Relaxed surfaces of Zn2SGa2As4Al2Se (P3m1)

Miller indices refer to the conventional cell with roughly a = 4.0 Å, c = 19.5 Å. A slab's termination, or an adsorbate's site, needn't be the most stable one. Unless it was free, the lattice is the bulk crystal's, which may come from another functional.

A (11-20) slab (12 Al, 24 As, 12 Ga, 6 S, 6 Se and 12 Zn atoms), relaxed in r2SCAN:
72
Lattice="6.9035 0 0 0 19.4846 0 0 0 23.9043" pbc="T T F"
As 4.678 3.845 6.706
As 0.065 7.122 6.685
As 4.708 13.734 6.687
As 0.085 17.024 6.715
Se 2.286 10.573 6.788
S 2.235 0.829 7.118
Al 4.877 6.201 7.4
Zn 0.215 9.398 7.386
Ga 2.6 12.859 7.409
Al 4.907 16.078 7.418
Ga 2.573 3.024 7.48
Zn 0.192 19.246 7.576
Al 1.026 6.487 8.842
Zn 3.376 9.693 8.824
Ga 5.675 13.035 8.833
Al 1.064 16.317 8.839
Ga 5.645 3.178 8.864
As 3.35 7.269 8.936
Zn 3.406 0.037 9
As 1.037 4.012 9.019
Se 5.682 10.577 8.963
As 1.081 13.834 8.989
As 3.384 17.1 8.977
S 5.665 0.847 9.078
As 4.522 3.992 10.903
As 6.825 7.258 10.913
Se 2.242 10.571 10.905
As 4.565 13.808 10.903
As 6.866 17.086 10.912
Zn 6.843 0.03 11.028
S 2.224 0.851 10.976
Ga 2.218 3.191 11.016
Al 4.504 6.486 10.973
Zn 6.823 9.678 10.997
Ga 2.251 13.025 10.999
Al 4.55 16.296 10.987
Zn 3.391 0.03 12.876
S 5.676 0.851 12.928
Ga 5.669 3.191 12.888
Al 1.052 6.486 12.931
Zn 3.371 9.678 12.908
Ga 5.703 13.025 12.905
Al 1.098 16.296 12.917
As 1.07 3.992 13.001
As 3.373 7.258 12.992
Se 5.693 10.571 12.999
As 1.113 13.808 13.001
As 3.415 17.086 12.992
S 2.213 0.847 14.826
Zn 6.858 0.037 14.904
As 4.489 4.012 14.885
Se 2.23 10.577 14.941
As 4.532 13.834 14.915
As 6.836 17.1 14.927
Ga 2.193 3.178 15.04
As 6.802 7.269 14.969
Al 4.477 6.487 15.062
Zn 6.827 9.693 15.081
Ga 2.223 13.035 15.071
Al 4.516 16.317 15.065
Zn 3.644 19.246 16.329
Ga 6.025 3.024 16.424
Al 1.425 6.201 16.504
Zn 3.666 9.398 16.519
Ga 6.052 12.859 16.495
Al 1.455 16.078 16.486
S 5.687 0.829 16.786
Se 5.738 10.573 17.117
As 1.226 3.845 17.198
As 3.517 7.122 17.219
As 1.256 13.734 17.217
As 3.537 17.024 17.19

A (01-18) slab (12 Al, 24 As, 12 Ga, 6 S, 6 Se and 12 Zn atoms), relaxed in r2SCAN with the first 24 atoms held:
72
Lattice="3.9857 0 0 0 33.7961 0 0 0 24.0281" pbc="T T F"
Se 1.993 7.014 10.992
Ga 0 11.248 10.978
As 1.993 12.648 10.99
Al 0 16.9 10.95
As 1.993 18.299 10.964
Zn 0 22.514 10.977
S 1.993 23.911 10.992
Al 0 33.729 11.049
As 1.993 1.332 11.062
Zn 0 5.545 11.078
Ga 0 28.076 11.078
As 1.993 29.477 11.088
Al 1.993 19.721 12.94
Al 1.993 2.753 13.039
Se 0 9.834 12.982
Ga 1.993 14.068 12.968
As 0 15.468 12.98
As 0 21.119 12.954
Zn 1.993 25.335 12.967
S 0 26.732 12.982
As 0 4.152 13.052
Zn 1.993 8.365 13.068
Ga 1.993 30.896 13.068
As 0 32.297 13.078
Se 1.993 1.455 6.814
As 1.993 7.087 6.808
As 1.993 12.787 6.775
As 1.993 23.959 6.887
As 1.993 29.609 6.863
S 1.993 18.509 6.974
Al 0 11.642 7.437
Zn 0 0.276 7.466
Ga 0 5.927 7.503
Zn 0 17.426 7.471
Al 0 28.465 7.529
Ga 0 22.798 7.561
Ga 1.993 8.368 8.917
Al 1.993 14.089 8.889
As 0 15.498 8.941
Zn 1.993 2.577 8.959
Se 0 4.113 9.036
As 0 9.78 9.005
Zn 1.993 19.679 8.958
S 0 21.101 9.049
Ga 1.993 25.201 9.029
Al 1.993 30.886 8.993
As 0 26.612 9.105
As 0 32.286 9.069
As 1.993 23.935 14.941
S 1.993 29.437 14.899
As 1.993 6.964 15.038
Se 1.993 12.61 14.954
Ga 0 16.904 14.988
As 1.993 18.296 14.984
Al 0 22.52 15.006
As 1.993 1.296 15.097
Al 0 5.549 15.107
Zn 0 28.016 15.064
Ga 0 33.691 15.098
Zn 0 11.088 15.187
Zn 1.993 31.178 16.386
Zn 1.993 14.432 16.487
Al 1.993 25.764 16.523
Al 1.993 8.803 16.608
Ga 1.993 20.145 16.555
Ga 1.993 3.162 16.65
S 0 32.213 16.922
Se 0 15.604 17.095
As 0 21.321 17.195
As 0 26.922 17.216
As 0 4.34 17.289
As 0 9.954 17.312

A (11-21) slab (12 Al, 24 As, 12 Ga, 6 S, 6 Se and 12 Zn atoms), relaxed in r2SCAN with the first 26 atoms held:
72
Lattice="6.9035 0 0 3.4517 19.5863 0 0 0 25.7539" pbc="T T F"
Ga 5.753 12.311 10.854
As 8.054 13.105 10.935
Al 8.054 15.576 11.188
As 3.452 16.367 11.269
Zn 3.452 18.774 11.515
S 5.753 19.563 11.596
Ga 2.301 2.295 11.833
As 4.602 3.091 11.914
Al 4.602 5.561 12.167
As 6.903 6.353 12.248
Zn 6.903 8.757 12.494
Se 2.301 9.669 12.587
Ga 2.301 12.109 12.836
As 4.602 12.902 12.918
Al 4.602 15.373 13.17
As 6.903 16.164 13.251
Zn 6.903 18.571 13.497
S 9.205 19.36 13.578
Ga 5.753 2.093 13.815
As 1.151 2.888 13.897
Al 1.151 5.359 14.149
As 3.452 6.15 14.23
Zn 3.452 8.554 14.476
Se 5.753 9.466 14.569
Ga 5.753 11.906 14.819
As 8.054 12.699 14.9
As 3.408 16.492 7.106
As 7.044 13.35 7.23
As 4.701 3.355 7.693
S 2.206 0.292 7.752
Al 8.162 15.551 7.761
As 7 6.598 8.004
Zn 3.613 18.678 8.08
Ga 2.581 2.436 8.327
Se 2.318 10.001 8.421
Al 4.895 5.635 8.616
Ga 8.8 12.354 8.713
As 4.877 13.252 8.758
Zn 7.152 8.807 8.881
Al 4.534 15.669 9.14
As 6.783 16.625 9.375
Zn 6.897 18.997 9.546
S 5.706 0.163 9.7
Ga 5.692 2.501 9.773
As 1.087 3.318 9.971
Al 1.086 5.797 10.09
As 3.408 6.584 10.259
Zn 3.41 9.034 10.397
Se 5.742 9.856 10.601
Al 7.981 15.167 15.237
As 3.416 15.956 15.249
Zn 3.468 18.373 15.447
S 5.733 19.181 15.487
Ga 2.255 1.912 15.869
As 4.559 2.739 15.856
Al 4.552 5.19 16.225
As 6.887 5.947 16.233
Zn 6.934 8.339 16.531
Se 2.351 9.23 16.577
Al 4.983 14.902 16.716
Ga 2.08 11.65 16.905
Zn 7.193 17.98 16.859
As 4.552 12.487 17.025
Ga 6.101 1.62 17.29
S 9.23 18.977 17.425
As 7.092 15.669 17.481
Al 1.516 4.776 17.674
Zn 3.847 7.938 18.021
Ga 6.563 11.317 17.967
As 1.32 2.355 18.105
As 3.63 5.603 18.46
Se 5.933 9.077 18.663

A (11-22) slab (12 Al, 24 As, 12 Ga, 6 S, 6 Se and 12 Zn atoms), relaxed in r2SCAN with the first 28 atoms held:
72
Lattice="6.9035 0 0 0 19.8881 0 0 0 25.5187" pbc="T T F"
Ga 5.753 1.861 10.715
Ga 2.301 11.925 10.739
As 1.151 2.645 10.875
As 4.602 12.706 10.899
Al 1.151 5.078 11.373
Al 4.602 15.14 11.397
As 3.452 5.857 11.532
As 0 15.919 11.556
Zn 3.452 8.224 12.016
Zn 0 18.29 12.041
Se 5.753 9.123 12.2
S 2.301 19.066 12.2
Ga 2.301 1.462 12.667
Ga 5.753 11.525 12.691
As 4.602 2.245 12.827
As 1.151 12.307 12.851
Al 4.602 4.678 13.325
Al 1.151 14.741 13.349
As 0 5.458 13.484
As 3.452 15.52 13.508
Zn 0 7.825 13.969
Zn 3.452 17.89 13.993
Se 2.301 8.724 14.152
S 5.753 18.667 14.152
Ga 5.753 1.062 14.619
Ga 2.301 11.126 14.644
As 1.151 1.846 14.78
As 4.602 11.908 14.804
As 0.093 3.223 7.215
As 3.522 13.305 7.233
As 3.377 6.299 7.378
As 6.821 16.391 7.428
Al 1.22 5.355 7.979
Al 4.673 15.418 8.007
Se 5.659 9.783 8.085
S 2.142 19.694 8.345
Zn 3.593 8.453 8.407
Ga 1.768 2.023 8.595
Ga 5.18 12.078 8.596
Zn 0.121 18.482 8.58
As 4.865 2.973 8.718
As 1.412 13.037 8.738
Al 4.535 5.351 9.34
Al 1.08 15.406 9.367
As 6.766 6.337 9.677
As 3.314 16.378 9.71
Zn 6.842 8.737 9.959
Zn 3.417 18.754 10.073
Se 2.274 9.495 10.242
S 5.703 19.433 10.333
Al 1.08 4.27 15.362
Al 4.532 14.327 15.381
As 3.415 5.068 15.458
As 6.878 15.085 15.475
Zn 0.062 17.455 15.885
Zn 3.476 7.427 15.98
S 2.339 18.266 16.048
Se 5.809 8.292 16.133
Ga 2.088 0.623 16.67
Ga 5.546 10.677 16.695
Al 4.989 3.896 16.822
Al 1.556 13.927 16.843
As 4.552 1.466 16.873
As 1.116 11.493 16.907
Zn 3.856 16.97 17.289
Zn 0.424 6.889 17.433
Ga 6.564 0.233 17.68
As 0.221 4.513 17.667
Ga 3.129 10.244 17.728
As 3.674 14.611 17.677
S 5.897 17.941 17.919
Se 2.502 7.938 18.195
